Computed properties of Cd3Mg2Se4Te (Imm2)

This crystal was built from Cd3Zn2Se4Te (Imm2; itself a constructed crystal) by replacing Zn by Mg.

Structure relaxed by r2SCAN in our DFT code. Also run on that structure: G0W0@HSE06 (VASP).

Computing times, on virtual CPUs of a shared AMD EPYC server
Method | k-points | One run
r2SCAN (our DFT code) | 6×6×6 | 3.8 min on 1 CPU
r2SCAN+D3(BJ)-ATM+SOC (our DFT code) | 6×6×6 | 2.2 min on 6 CPUs
TM (VASP) | 6×6×6 | not given
PBE0-1/3 (our DFT code) | 4×4×4 | 2 min on 4 CPUs
HSE06 (our DFT code) | 4×4×4 | 1.7 min on 4 CPUs
G0W0@HSE06 (VASP) | 2×2×2 | not given
evGW0@PBEsol (VASP) | 2×2×2 | not given
One run is the wall time to compute the 10-atom cell from scratch, at fixed geometry with those k-points, plus any analysis of its bands, orbitals and charges, which differs between methods. Semilocal runs correct the energies, forces and stresses of PBE0-1/3 (our DFT code) and HSE06 (our DFT code) for a coarse k-mesh, and a single run's time leaves them out.

The G0W0@HSE06 gap is rough, as its basis and k-mesh aren't fully converged. Spin-orbit coupling is left out of the properties listed below, though the crystal holds Te.

The crystal is orthorhombic (Imm2). Its primitive cell in JSON:
{"lattice_angstrom": [[-4.3497, 0.0, 0.0], [0.0, 0.0, -6.113], [2.1748, -10.8815, -3.0565]], "species": ["Mg", "Mg", "Se", "Se", "Se", "Se", "Cd", "Cd", "Cd", "Te"], "fractional": [[0.7983, 0.2352, 0.5966], [0.2017, 0.8318, 0.4034], [0.8935, 0.8884, 0.787], [0.1065, 0.6755, 0.213], [0.706, 0.0599, 0.412], [0.294, 0.472, 0.588], [0.0, 0.9944, 0.0], [0.6089, 0.4215, 0.2178], [0.3911, 0.6393, 0.7822], [0.5, 0.2824, 0.0]]}

Band gap (eV): r2SCAN gives 1.32, G0W0@HSE06 gives 2.13
Formation energy (eV/atom): r2SCAN gives −0.993
Volume per atom (Å³): r2SCAN gives 28.93
Bulk modulus (GPa): r2SCAN gives 48

In r2SCAN the gap is nearly direct; the valence edge is mainly Te p and Se p; the conduction edge is mainly Cd s and Se s. The self-consistent evGW0@PBEsol in the program VASP gives a band gap of 1.72 eV. PBE0-1/3 typically makes a semiconductor's gap 1.1 eV too wide. The hybrid PBE0-1/3 in our DFT code disagrees on the band gap, giving 2.84 eV. LDA in the program VASP disagrees on the band gap, giving 0.74 eV.

At 0 K, PBEsol in our DFT code finds no imaginary vibration at the zone centre.